Relaxed structures from a DFT study of Mn on Cu's site at the 1/2⟨110⟩ edge dislocation in Cu (Fm-3m)

They can include metastable forms and reference structures, such as a clean host or a free molecule. Learned potentials proposed many of the starting structures, and made any amorphous part.

The defect in the dipole's cell (Cu743Mn, net moment 3.6 μB), relaxed in PBEsol with the first 504 atoms held:
744
Lattice="39.2928 0 0 0.0652 24.6673 2.1821 0 0 8.7284" pbc="T T T"
Cu 5.089 1.185 0.643
Cu 7.713 1.241 0.63
Cu 12.999 1.242 0.629
Cu 15.63 1.194 0.639
Cu 10.354 1.254 0.627
Cu 18.799 7.198 0.646
Cu 26.096 0.787 0.714
Cu 28.706 0.751 0.716
Cu 23.487 0.863 0.704
Cu 20.872 0.974 0.684
Cu 2.47 1.083 0.664
Cu 18.251 1.096 0.66
Cu 4.413 7.314 0.707
Cu 16.393 7.328 0.745
Cu 6.801 7.376 0.841
Cu 14.007 7.36 0.882
Cu 9.194 7.347 0.952
Cu 11.606 7.337 0.968
Cu 11.69 3.262 1.247
Cu 1.09 3.043 1.344
Cu 19.637 3.057 1.338
Cu 3.714 3.163 1.313
Cu 6.355 3.248 1.277
Cu 14.358 3.248 1.267
Cu 17.007 3.177 1.303
Cu 9.016 3.266 1.251
Cu 25.071 9.005 1.345
Cu 27.552 8.967 1.328
Cu 27.433 2.8 1.384
Cu 30.016 2.782 1.385
Cu 32.599 2.797 1.386
Cu 35.184 2.846 1.381
Cu 22.25 2.94 1.364
Cu 24.846 2.852 1.379
Cu 37.776 2.931 1.367
Cu 22.6 9.085 1.366
Cu 20.147 9.207 1.397
Cu 3.089 9.328 1.43
Cu 17.708 9.346 1.448
Cu 22.742 15.31 1.433
Cu 5.526 9.432 1.498
Cu 15.269 9.433 1.52
Cu 20.303 15.45 1.482
Cu 15.375 15.643 1.532
Cu 17.848 15.568 1.511
Cu 7.921 15.679 1.546
Cu 12.893 15.679 1.548
Cu 10.399 9.442 1.607
Cu 12.832 9.444 1.587
Cu 7.966 9.455 1.571
Cu 10.407 15.689 1.554
Cu 10.356 5.27 1.825
Cu 13.034 5.269 1.841
Cu 4.961 5.233 1.935
Cu 15.742 5.24 1.909
Cu 7.671 5.276 1.856
Cu 21.044 5.02 2.031
Cu 38.989 5.01 2.039
Cu 2.3 5.124 2.001
Cu 18.425 5.138 1.986
Cu 28.745 4.833 2.072
Cu 31.298 4.831 2.073
Cu 23.625 4.925 2.056
Cu 26.189 4.862 2.068
Cu 33.853 4.858 2.071
Cu 36.414 4.918 2.061
Cu 23.883 11.112 2.106
Cu 26.346 11.054 2.075
Cu 21.429 11.22 2.137
Cu 24.061 17.325 2.143
Cu 18.982 11.357 2.171
Cu 4.266 11.46 2.203
Cu 6.72 11.522 2.248
Cu 16.533 11.468 2.212
Cu 21.652 17.459 2.234
Cu 24.803 23.457 2.235
Cu 22.181 23.559 2.213
Cu 19.561 23.681 2.189
Cu 3.9 23.779 2.171
Cu 16.947 23.789 2.17
Cu 6.506 23.856 2.16
Cu 9.114 23.892 2.158
Cu 11.727 23.894 2.159
Cu 14.338 23.862 2.16
Cu 9.175 11.532 2.286
Cu 11.625 11.528 2.291
Cu 14.078 11.518 2.26
Cu 19.193 17.585 2.266
Cu 6.636 17.729 2.274
Cu 14.188 17.732 2.275
Cu 16.699 17.677 2.273
Cu 9.154 17.755 2.276
Cu 11.671 17.755 2.277
Cu 3.779 1.138 2.835
Cu 6.399 1.22 2.817
Cu 14.316 1.224 2.814
Cu 16.941 1.15 2.831
Cu 9.031 1.251 2.81
Cu 11.678 1.251 2.809
Cu 24.998 6.94 2.784
Cu 27.512 6.899 2.781
Cu 30.03 6.886 2.78
Cu 32.547 6.896 2.782
Cu 35.064 6.934 2.784
Cu 22.495 7.017 2.787
Cu 37.572 7.008 2.784
Cu 0.765 7.115 2.794
Cu 20.02 7.13 2.805
Cu 3.209 7.248 2.841
Cu 25.143 13.148 2.826
Cu 24.791 0.82 2.893
Cu 27.4 0.765 2.898
Cu 22.18 0.915 2.877
Cu 1.16 1.023 2.858
Cu 19.562 1.036 2.854
Cu 17.591 7.269 2.869
Cu 22.69 13.235 2.871
Cu 20.244 13.369 2.907
Cu 17.794 13.494 2.938
Cu 5.608 7.36 2.953
Cu 15.2 7.36 2.996
Cu 5.47 13.57 2.965
Cu 7.936 13.607 2.993
Cu 10.403 13.612 3.007
Cu 12.869 13.604 2.997
Cu 15.334 13.572 2.97
Cu 20.692 19.578 3.042
Cu 18.099 19.684 3.009
Cu 7.864 19.8 2.985
Cu 10.417 19.815 2.985
Cu 12.971 19.803 2.987
Cu 15.529 19.76 2.993
Cu 12.81 7.347 3.118
Cu 7.995 7.365 3.088
Cu 23.334 19.458 3.099
Cu 10.399 7.336 3.155
Cu 7.683 3.263 3.444
Cu 10.353 3.264 3.428
Cu 13.026 3.259 3.437
Cu 20.946 2.996 3.534
Cu 39.077 2.984 3.539
Cu 2.4 3.104 3.512
Cu 18.324 3.12 3.504
Cu 5.032 3.214 3.477
Cu 15.685 3.222 3.467
Cu 23.833 9.04 3.537
Cu 26.311 8.982 3.518
Cu 28.795 8.958 3.506
Cu 26.14 2.821 3.565
Cu 28.725 2.787 3.567
Cu 31.308 2.786 3.568
Cu 33.891 2.817 3.567
Cu 23.549 2.892 3.555
Cu 36.479 2.884 3.558
Cu 21.371 9.142 3.562
Cu 1.87 9.259 3.587
Cu 18.926 9.278 3.602
Cu 4.307 9.389 3.643
Cu 23.96 15.253 3.582
Cu 21.523 15.38 3.643
Cu 14.05 9.445 3.74
Cu 16.489 9.4 3.664
Cu 6.747 9.452 3.719
Cu 19.077 15.513 3.68
Cu 16.613 15.611 3.704
Cu 6.678 15.664 3.721
Cu 9.164 15.687 3.733
Cu 11.65 15.686 3.735
Cu 14.135 15.665 3.723
Cu 22.108 21.536 3.732
Cu 19.487 21.659 3.703
Cu 6.545 21.821 3.673
Cu 14.296 21.827 3.674
Cu 16.885 21.76 3.683
Cu 9.128 21.856 3.671
Cu 11.711 21.858 3.672
Cu 9.183 9.448 3.778
Cu 11.615 9.441 3.786
Cu 24.745 21.429 3.769
Cu 9.018 5.274 4.016
Cu 11.693 5.269 4.009
Cu 17.093 5.196 4.133
Cu 6.315 5.265 4.074
Cu 14.385 5.262 4.051
Cu 24.909 4.889 4.246
Cu 35.132 4.884 4.25
Cu 22.338 4.968 4.228
Cu 37.699 4.961 4.234
Cu 0.993 5.065 4.204
Cu 19.741 5.077 4.194
Cu 3.622 5.183 4.154
Cu 27.468 4.844 4.253
Cu 30.021 4.828 4.255
Cu 32.575 4.841 4.255
Cu 25.114 11.077 4.273
Cu 22.654 11.16 4.304
Cu 20.205 11.288 4.336
Cu 5.203 23.822 4.347
Cu 15.642 23.831 4.346
Cu 7.809 23.879 4.34
Cu 10.42 23.897 4.341
Cu 13.033 23.882 4.341
Cu 17.758 11.419 4.373
Cu 5.492 11.499 4.407
Cu 15.305 11.501 4.418
Cu 22.862 17.388 4.38
Cu 20.428 17.526 4.438
Cu 26.115 23.425 4.424
Cu 23.492 23.503 4.407
Cu 20.87 23.62 4.383
Cu 18.253 23.739 4.361
Cu 7.948 11.531 4.452
Cu 10.4 11.53 4.475
Cu 12.851 11.526 4.461
Cu 17.949 17.636 4.453
Cu 7.895 17.745 4.457
Cu 12.93 17.747 4.459
Cu 15.445 17.709 4.456
Cu 10.413 17.758 4.459
Cu 20.872 0.974 5.048
Cu 2.47 1.083 5.029
Cu 18.251 1.096 5.024
Cu 5.089 1.185 5.007
Cu 7.713 1.241 4.994
Cu 12.999 1.242 4.993
Cu 15.63 1.194 5.003
Cu 10.354 1.254 4.991
Cu 26.254 6.915 4.964
Cu 28.771 6.889 4.962
Cu 31.288 6.888 4.963
Cu 33.806 6.911 4.966
Cu 23.744 6.974 4.967
Cu 36.32 6.966 4.966
Cu 21.253 7.069 4.975
Cu 38.819 7.058 4.969
Cu 1.993 7.179 4.992
Cu 18.799 7.198 5.011
Cu 23.916 13.183 5.031
Cu 26.096 0.787 5.079
Cu 28.706 0.751 5.08
Cu 23.487 0.863 5.068
Cu 4.413 7.314 5.071
Cu 16.393 7.328 5.109
Cu 21.467 13.3 5.072
Cu 19.02 13.436 5.105
Cu 16.565 13.54 5.136
Cu 6.801 7.376 5.206
Cu 14.007 7.36 5.246
Cu 6.703 13.594 5.162
Cu 9.17 13.612 5.185
Cu 11.636 13.61 5.187
Cu 14.101 13.593 5.167
Cu 22.005 19.517 5.248
Cu 19.391 19.634 5.205
Cu 16.812 19.727 5.182
Cu 6.586 19.781 5.169
Cu 9.141 19.811 5.166
Cu 11.694 19.812 5.167
Cu 14.249 19.785 5.171
Cu 9.194 7.347 5.316
Cu 11.606 7.337 5.332
Cu 24.681 19.411 5.322
Cu 6.355 3.248 5.641
Cu 14.358 3.248 5.632
Cu 9.016 3.266 5.615
Cu 11.69 3.262 5.612
Cu 27.433 2.8 5.749
Cu 35.184 2.846 5.746
Cu 22.25 2.94 5.728
Cu 24.846 2.852 5.743
Cu 37.776 2.931 5.731
Cu 1.09 3.043 5.708
Cu 19.637 3.057 5.702
Cu 3.714 3.163 5.677
Cu 17.007 3.177 5.668
Cu 25.071 9.005 5.709
Cu 27.552 8.967 5.693
Cu 22.6 9.085 5.73
Cu 30.016 2.782 5.75
Cu 32.599 2.797 5.75
Cu 20.147 9.207 5.761
Cu 3.089 9.328 5.794
Cu 17.708 9.346 5.812
Cu 22.742 15.31 5.798
Cu 20.303 15.45 5.846
Cu 5.526 9.432 5.862
Cu 15.269 9.433 5.884
Cu 7.966 9.455 5.936
Cu 15.375 15.643 5.896
Cu 17.848 15.568 5.875
Cu 7.921 15.679 5.91
Cu 10.407 15.689 5.918
Cu 12.893 15.679 5.912
Cu 23.424 21.477 5.933
Cu 20.795 21.598 5.898
Cu 18.184 21.713 5.874
Cu 5.251 21.791 5.859
Cu 7.837 21.843 5.854
Cu 13.003 21.847 5.855
Cu 15.589 21.798 5.86
Cu 10.42 21.861 5.854
Cu 10.399 9.442 5.971
Cu 12.832 9.444 5.951
Cu 7.671 5.276 6.22
Cu 10.356 5.27 6.189
Cu 13.034 5.268 6.205
Cu 18.425 5.138 6.35
Cu 4.961 5.233 6.299
Cu 15.742 5.24 6.273
Cu 28.745 4.833 6.436
Cu 31.298 4.831 6.437
Cu 23.625 4.925 6.421
Cu 26.189 4.862 6.432
Cu 33.853 4.858 6.435
Cu 36.414 4.918 6.425
Cu 21.044 5.02 6.395
Cu 38.989 5.01 6.403
Cu 2.3 5.124 6.365
Cu 26.346 11.054 6.439
Cu 23.883 11.112 6.471
Cu 21.429 11.22 6.501
Cu 18.982 11.357 6.535
Cu 24.061 17.325 6.507
Cu 3.9 23.779 6.536
Cu 16.947 23.789 6.534
Cu 6.506 23.856 6.524
Cu 9.114 23.892 6.523
Cu 11.727 23.894 6.523
Cu 14.338 23.862 6.525
Cu 4.266 11.46 6.567
Cu 6.72 11.522 6.612
Cu 9.175 11.532 6.65
Cu 14.078 11.518 6.624
Cu 16.533 11.468 6.577
Cu 21.652 17.459 6.599
Cu 19.193 17.585 6.631
Cu 6.636 17.729 6.638
Cu 14.188 17.732 6.639
Cu 16.699 17.677 6.637
Cu 9.154 17.755 6.641
Cu 11.671 17.755 6.642
Cu 24.803 23.457 6.599
Cu 22.181 23.559 6.577
Cu 19.561 23.681 6.553
Cu 11.625 11.528 6.655
Cu 24.998 6.94 7.148
Cu 27.512 6.899 7.145
Cu 30.03 6.886 7.144
Cu 32.547 6.896 7.146
Cu 35.064 6.934 7.148
Cu 37.572 7.008 7.148
Cu 22.18 0.915 7.241
Cu 1.16 1.023 7.222
Cu 19.562 1.036 7.218
Cu 3.779 1.138 7.199
Cu 6.399 1.22 7.181
Cu 14.316 1.224 7.178
Cu 16.941 1.15 7.195
Cu 9.031 1.251 7.173
Cu 11.678 1.251 7.173
Cu 22.495 7.017 7.151
Cu 0.765 7.115 7.157
Cu 20.02 7.13 7.168
Cu 3.209 7.248 7.204
Cu 17.591 7.269 7.233
Cu 25.143 13.148 7.19
Cu 22.69 13.235 7.235
Cu 24.791 0.82 7.256
Cu 27.4 0.765 7.262
Cu 5.608 7.36 7.316
Cu 20.244 13.369 7.271
Cu 17.794 13.494 7.303
Cu 5.47 13.57 7.33
Cu 15.334 13.572 7.334
Cu 7.864 19.8 7.349
Cu 10.417 19.815 7.349
Cu 15.2 7.36 7.36
Cu 7.936 13.607 7.357
Cu 10.403 13.612 7.371
Cu 12.869 13.604 7.362
Cu 20.692 19.578 7.406
Cu 18.099 19.684 7.374
Cu 12.971 19.803 7.351
Cu 15.529 19.76 7.357
Cu 10.399 7.336 7.519
Cu 12.809 7.347 7.482
Cu 7.995 7.365 7.452
Cu 23.334 19.458 7.463
Cu 5.032 3.214 7.841
Cu 15.685 3.222 7.83
Cu 7.683 3.263 7.808
Cu 10.353 3.264 7.792
Cu 13.026 3.259 7.801
Cu 26.14 2.821 7.929
Cu 28.725 2.787 7.931
Cu 31.308 2.786 7.932
Cu 33.891 2.817 7.931
Cu 23.549 2.892 7.919
Cu 36.479 2.884 7.921
Cu 20.946 2.996 7.898
Cu 39.077 2.984 7.902
Cu 2.4 3.104 7.875
Cu 18.324 3.12 7.868
Cu 23.833 9.04 7.901
Cu 26.311 8.982 7.882
Cu 28.795 8.958 7.869
Cu 21.371 9.142 7.926
Cu 23.96 15.253 7.947
Cu 1.87 9.259 7.951
Cu 18.926 9.278 7.965
Cu 4.307 9.389 8.007
Cu 16.489 9.4 8.028
Cu 21.523 15.379 8.007
Cu 19.077 15.513 8.045
Cu 6.545 21.821 8.037
Cu 14.296 21.827 8.038
Cu 16.885 21.76 8.048
Cu 9.128 21.856 8.036
Cu 11.711 21.858 8.036
Cu 9.183 9.448 8.142
Cu 14.05 9.445 8.104
Cu 6.747 9.452 8.083
Cu 16.613 15.611 8.069
Cu 6.678 15.664 8.086
Cu 9.164 15.687 8.098
Cu 11.65 15.686 8.099
Cu 14.135 15.665 8.088
Cu 24.745 21.429 8.134
Cu 22.108 21.536 8.097
Cu 19.487 21.659 8.067
Cu 11.615 9.441 8.15
Cu 6.315 5.265 8.438
Cu 9.018 5.274 8.38
Cu 11.693 5.269 8.373
Cu 14.385 5.262 8.414
Cu 3.622 5.183 8.518
Cu 17.093 5.196 8.497
Cu 27.468 4.844 8.616
Cu 30.021 4.828 8.618
Cu 32.575 4.841 8.619
Cu 24.909 4.889 8.609
Cu 35.132 4.884 8.613
Cu 22.338 4.968 8.592
Cu 37.699 4.961 8.597
Cu 0.993 5.065 8.568
Cu 19.741 5.077 8.558
Cu 25.114 11.077 8.637
Cu 22.654 11.16 8.668
Cu 20.205 11.288 8.699
Cu 17.758 11.419 8.737
Cu 22.862 17.388 8.744
Cu 20.87 23.62 8.748
Cu 18.253 23.739 8.725
Cu 5.203 23.822 8.711
Cu 15.642 23.831 8.711
Cu 7.809 23.879 8.705
Cu 10.42 23.897 8.706
Cu 13.033 23.882 8.706
Cu 5.492 11.499 8.771
Cu 7.948 11.531 8.816
Cu 10.4 11.53 8.839
Cu 12.851 11.526 8.825
Cu 15.305 11.501 8.782
Cu 20.428 17.526 8.803
Cu 17.949 17.636 8.818
Cu 7.895 17.745 8.822
Cu 12.93 17.747 8.823
Cu 15.445 17.709 8.821
Cu 10.413 17.758 8.824
Cu 26.115 23.425 8.789
Cu 23.492 23.503 8.771
Cu 26.254 6.915 9.328
Cu 28.771 6.889 9.326
Cu 31.288 6.888 9.327
Cu 33.806 6.911 9.329
Cu 23.744 6.974 9.331
Cu 36.32 6.966 9.33
Cu 21.253 7.069 9.338
Cu 38.819 7.058 9.332
Cu 1.993 7.179 9.356
Cu 23.916 13.183 9.396
Cu 21.467 13.3 9.436
Cu 19.02 13.436 9.47
Cu 16.565 13.54 9.501
Cu 6.703 13.594 9.527
Cu 9.17 13.612 9.549
Cu 14.101 13.593 9.532
Cu 16.812 19.727 9.546
Cu 6.586 19.781 9.534
Cu 9.141 19.811 9.531
Cu 11.694 19.812 9.532
Cu 14.249 19.785 9.536
Cu 11.636 13.61 9.552
Cu 22.005 19.517 9.613
Cu 19.391 19.634 9.57
Cu 24.681 19.411 9.687
Cu 18.184 21.713 10.239
Cu 5.251 21.791 10.224
Cu 7.837 21.843 10.218
Cu 13.003 21.847 10.22
Cu 15.589 21.798 10.224
Cu 10.42 21.861 10.219
Cu 23.424 21.477 10.297
Cu 20.795 21.598 10.263
Cu 31.318 0.75 0.716
Cu 33.927 0.785 0.714
Cu 36.534 0.857 0.705
Cu 39.148 0.966 0.688
Cu 30.037 8.954 1.322
Cu 32.524 8.961 1.329
Cu 35.009 8.997 1.343
Cu 37.483 9.075 1.36
Cu 0.648 9.191 1.386
Cu 25.179 15.216 1.362
Cu 34.923 15.2 1.38
Cu 37.359 15.307 1.441
Cu 0.508 15.44 1.486
Cu 2.965 15.559 1.513
Cu 5.438 15.64 1.531
Cu 28.84 17.306 1.914
Cu 31.248 17.297 1.922
Cu 26.445 17.283 2.004
Cu 28.811 11.034 2.054
Cu 31.277 11.03 2.055
Cu 33.744 11.045 2.077
Cu 36.209 11.101 2.105
Cu 38.664 11.208 2.132
Cu 33.638 17.256 2.055
Cu 1.818 11.342 2.164
Cu 36.04 17.333 2.165
Cu 38.463 17.453 2.238
Cu 27.432 23.404 2.246
Cu 30.078 23.388 2.247
Cu 32.715 23.402 2.245
Cu 35.344 23.455 2.233
Cu 37.97 23.559 2.217
Cu 1.29 23.67 2.192
Cu 1.63 17.576 2.272
Cu 4.125 17.67 2.273
Cu 27.597 13.119 2.782
Cu 30.048 13.114 2.765
Cu 32.5 13.11 2.786
Cu 34.956 13.133 2.835
Cu 30.013 0.747 2.898
Cu 32.624 0.763 2.899
Cu 35.231 0.815 2.893
Cu 37.839 0.907 2.879
Cu 37.407 13.228 2.872
Cu 0.56 13.358 2.907
Cu 3.01 13.483 2.937
Cu 0.152 19.569 3.041
Cu 2.739 19.675 3.01
Cu 5.307 19.754 2.991
Cu 36.816 19.459 3.099
Cu 26.04 19.385 3.183
Cu 28.738 19.375 3.228
Cu 31.418 19.368 3.22
Cu 34.113 19.377 3.173
Cu 31.281 8.955 3.506
Cu 33.767 8.974 3.517
Cu 36.248 9.03 3.533
Cu 26.399 15.2 3.506
Cu 28.833 15.202 3.456
Cu 31.265 15.196 3.461
Cu 33.701 15.184 3.524
Cu 38.714 9.129 3.553
Cu 36.142 15.247 3.593
Cu 38.58 15.371 3.648
Cu 1.735 15.503 3.683
Cu 4.2 15.605 3.705
Cu 38.039 21.531 3.736
Cu 1.359 21.649 3.706
Cu 3.957 21.751 3.684
Cu 27.404 21.386 3.8
Cu 30.079 21.379 3.809
Cu 32.746 21.381 3.795
Cu 35.401 21.425 3.763
Cu 27.64 17.295 4.129
Cu 30.048 17.308 4.086
Cu 27.578 11.041 4.244
Cu 30.044 11.031 4.233
Cu 32.511 11.034 4.246
Cu 32.446 17.278 4.16
Cu 34.977 11.064 4.275
Cu 37.438 11.15 4.3
Cu 0.596 11.273 4.329
Cu 25.254 17.288 4.256
Cu 34.844 17.277 4.28
Cu 3.041 11.406 4.365
Cu 37.252 17.383 4.384
Cu 0.393 17.516 4.443
Cu 28.754 23.393 4.429
Cu 31.399 23.393 4.43
Cu 34.033 23.425 4.419
Cu 36.654 23.498 4.406
Cu 39.275 23.61 4.386
Cu 2.596 23.728 4.364
Cu 2.875 17.627 4.455
Cu 5.38 17.704 4.456
Cu 26.37 13.128 4.984
Cu 28.822 13.115 4.95
Cu 31.273 13.111 4.954
Cu 33.727 13.117 4.992
Cu 36.182 13.175 5.035
Cu 31.319 0.75 5.081
Cu 33.928 0.785 5.079
Cu 36.534 0.857 5.069
Cu 39.145 0.963 5.051
Cu 38.632 13.287 5.072
Cu 1.785 13.423 5.104
Cu 4.24 13.533 5.133
Cu 38.131 19.508 5.25
Cu 1.447 19.624 5.206
Cu 4.025 19.718 5.181
Cu 35.466 19.405 5.311
Cu 27.393 19.376 5.394
Cu 30.074 19.374 5.414
Cu 32.754 19.373 5.382
Cu 30.047 15.2 5.633
Cu 30.037 8.953 5.686
Cu 32.525 8.961 5.693
Cu 35.009 8.995 5.708
Cu 37.483 9.074 5.724
Cu 0.649 9.19 5.749
Cu 25.179 15.216 5.726
Cu 27.616 15.199 5.657
Cu 32.481 15.188 5.669
Cu 34.922 15.207 5.741
Cu 37.365 15.299 5.803
Cu 0.511 15.438 5.85
Cu 2.966 15.558 5.877
Cu 5.438 15.64 5.895
Cu 36.718 21.471 5.931
Cu 39.345 21.588 5.901
Cu 2.659 21.703 5.876
Cu 26.071 21.399 5.969
Cu 28.739 21.382 5.99
Cu 31.413 21.381 5.989
Cu 34.075 21.406 5.954
Cu 28.84 17.307 6.274
Cu 31.247 17.297 6.292
Cu 28.811 11.034 6.417
Cu 31.276 11.026 6.418
Cu 33.745 11.044 6.441
Cu 26.445 17.283 6.368
Cu 33.648 17.277 6.39
Cu 36.209 11.101 6.468
Cu 38.666 11.204 6.496
Cu 1.818 11.341 6.528
Cu 36.053 17.314 6.505
Cu 38.465 17.449 6.606
Cu 1.631 17.575 6.632
Cu 4.125 17.67 6.638
Cu 27.432 23.404 6.61
Cu 30.076 23.391 6.613
Cu 32.718 23.404 6.609
Cu 35.345 23.455 6.597
Cu 37.964 23.55 6.577
Cu 1.289 23.669 6.556
Cu 27.597 13.119 7.146
Cu 30.046 13.11 7.129
Cu 32.496 13.102 7.149
Cu 37.839 0.907 7.243
Cu 34.956 13.134 7.195
Cu 37.41 13.22 7.235
Cu 30.012 0.747 7.263
Cu 32.623 0.763 7.263
Cu 35.231 0.816 7.258
Cu 0.562 13.355 7.271
Cu 3.011 13.483 7.301
Cu 0.147 19.566 7.406
Cu 2.739 19.674 7.373
Cu 5.307 19.754 7.356
Cu 26.04 19.384 7.547
Cu 34.11 19.409 7.516
Cu 36.793 19.445 7.465
Cu 28.736 19.376 7.593
Cu 31.411 19.372 7.589
Cu 28.83 15.201 7.821
Cu 31.259 15.188 7.823
Cu 31.281 8.955 7.87
Cu 33.767 8.974 7.882
Cu 36.248 9.03 7.897
Cu 38.714 9.128 7.918
Cu 26.398 15.2 7.87
Cu 33.697 15.179 7.879
Cu 36.145 15.242 7.955
Cu 38.584 15.367 8.011
Cu 1.736 15.502 8.048
Cu 3.957 21.751 8.048
Cu 4.2 15.605 8.069
Cu 35.402 21.436 8.131
Cu 38.032 21.527 8.095
Cu 1.357 21.648 8.068
Cu 27.402 21.387 8.164
Cu 30.076 21.38 8.176
Cu 32.743 21.387 8.161
Cu 27.632 17.296 8.494
Cu 30.028 17.305 8.451
Cu 32.425 17.269 8.508
Cu 27.578 11.041 8.608
Cu 30.044 11.03 8.597
Cu 32.511 11.033 8.61
Cu 34.978 11.066 8.637
Cu 25.249 17.288 8.621
Mn 34.836 17.309 8.648
Cu 37.438 11.149 8.665
Cu 0.595 11.273 8.694
Cu 3.041 11.406 8.729
Cu 39.273 23.609 8.749
Cu 2.595 23.727 8.727
Cu 37.268 17.379 8.755
Cu 0.409 17.515 8.807
Cu 2.881 17.627 8.819
Cu 5.383 17.704 8.82
Cu 28.752 23.394 8.794
Cu 31.397 23.393 8.795
Cu 34.032 23.425 8.787
Cu 36.657 23.501 8.771
Cu 26.37 13.128 9.348
Cu 28.823 13.115 9.316
Cu 31.273 13.11 9.318
Cu 33.727 13.115 9.355
Cu 36.182 13.173 9.399
Cu 38.63 13.29 9.437
Cu 1.784 13.423 9.47
Cu 4.239 13.533 9.497
Cu 4.024 19.718 9.545
Cu 38.135 19.512 9.611
Cu 1.449 19.624 9.569
Cu 32.786 19.354 9.737
Cu 35.483 19.444 9.694
Cu 27.392 19.377 9.76
Cu 30.076 19.372 9.777
Cu 27.616 15.199 10.022
Cu 30.049 15.201 9.998
Cu 32.483 15.187 10.029
Cu 2.659 21.703 10.239
Cu 26.071 21.399 10.333
Cu 31.419 21.37 10.349
Cu 34.071 21.401 10.331
Cu 36.733 21.491 10.302
Cu 0.053 21.591 10.264
Cu 28.739 21.381 10.354
